Relaxed crystal structures

RaSrHf2O6 (Imm2), relaxed in r2SCAN:
{"group": "Imm2", "cell": {"a": 5.895, "b": 8.306, "c": 5.893}, "sites": [["Sr", "2a", 0, 0, 0.51], ["Ra", "2b", 0, 0.5, 0.5035], ["Hf", "4d", 0, 0.2498, 0.0037], ["O", "2a", 0, 0, 0.0568], ["O", "2b", 0, 0.5, -0.0226], ["O", "8e", 0.2584, 0.271, 0.2441]]}

SrYbHf2O6 (Pmc21), relaxed in r2SCAN:
{"group": "Pmc2_1", "cell": {"a": 8.07, "b": 5.65, "c": 5.784}, "sites": [["Sr", "2a", 0, 0.7602, 0.535], ["Yb", "2b", 0.5, 0.7374, 0.4433], ["Hf", "4c", 0.2551, 0.7528, -0.0041], ["O", "2a", 0, 0.675, -0.0213], ["O", "2b", 0.5, 0.8555, 0.0348], ["O", "4c", 0.2108, 0.955, 0.2902], ["O", "4c", 0.3063, 0.5446, 0.704]]}

SrLu2HfO6 (P21), relaxed in r2SCAN:
{"group": "P2_1", "cell": {"a": 5.784, "b": 5.756, "c": 8.136, "beta": 90.41}, "sites": [["Sr", "2a", 0.7196, 0.542, 0.2392], ["Lu", "2a", 0.6947, 0.5411, 0.7518], ["Lu", "2a", 0.7632, 0.0715, -0.0008], ["Hf", "2a", 0.7567, 0.0283, 0.4994], ["O", "2a", 0.6883, -0.042, 0.2569], ["O", "2a", 0.7445, 0.1567, 0.7317], ["O", "2a", 0.9008, 0.431, -0.0235], ["O", "2a", 1.0513, 0.2213, 0.4277], ["O", "2a", 0.5528, 0.7756, 0.9289], ["O", "2a", 0.4839, 0.7959, 0.5495]]}

SrLu2HfO6 (P21), no spin, relaxed in r2SCAN:
{"group": "P2_1", "cell": {"a": 5.576, "b": 5.826, "c": 8.198, "beta": 90.02}, "sites": [["Sr", "2a", 0.7577, 0.542, -0.0005], ["Lu", "2a", 0.7412, 0.4366, 0.5014], ["Lu", "2a", 0.7525, -0.0032, 0.7443], ["Hf", "2a", 0.7586, -0.0001, 0.2586], ["O", "2a", 0.6789, -0.0284, 0.0112], ["O", "2a", 0.8879, 0.0648, 0.4968], ["O", "2a", 0.9242, 0.3321, 0.7728], ["O", "2a", 0.9141, 0.3176, 0.2209], ["O", "2a", 0.5476, 0.6889, 0.6691], ["O", "2a", 0.5675, 0.704, 0.3305]]}

RaSrHf2O6 (Cmmm), no spin, relaxed in r2SCAN:
{"group": "Cmmm", "cell": {"a": 8.311, "b": 8.355, "c": 8.305}, "sites": [["Ra", "4i", 0, 0.2479, 0], ["Sr", "4j", 0, 0.243, 0.5], ["Hf", "8o", 0.2501, 0, 0.2566], ["O", "4g", 0.2663, 0, 0], ["O", "4h", 0.2137, 0, 0.5], ["O", "4k", 0, 0, 0.2353], ["O", "4l", 0, 0.5, 0.2859], ["O", "8m", 0.25, 0.25, 0.2624]]}

RaSrHf2O6 (P42/mcm), relaxed in r2SCAN:
{"group": "P4_2/mcm", "cell": {"a": 5.894, "c": 8.333}, "sites": [["Sr", "2b", 0, 0, 0.25], ["Ra", "2d", 0.5, 0.5, 0.25], ["Hf", "4f", 0, 0.5, 0], ["O", "4e", 0, 0.5, 0.25], ["O", "4i", 0.2334, 0.2334, 0], ["O", "4j", 0.2568, 0.2568, 0.5]]}

RaSrHf2O6 (P4/mmm), relaxed in r2SCAN:
{"group": "P4/mmm", "cell": {"a": 4.168, "c": 16.68}, "sites": [["Sr", "2h", 0.5, 0.5, 0.1226], ["Ra", "2h", 0.5, 0.5, 0.3722], ["Hf", "1a", 0, 0, 0], ["Hf", "2g", 0, 0, 0.2448], ["Hf", "1b", 0, 0, 0.5], ["O", "2f", 0, 0.5, 0], ["O", "4i", 0, 0.5, 0.2422], ["O", "2e", 0, 0.5, 0.5], ["O", "2g", 0, 0, 0.1229], ["O", "2g", 0, 0, 0.3729]]}
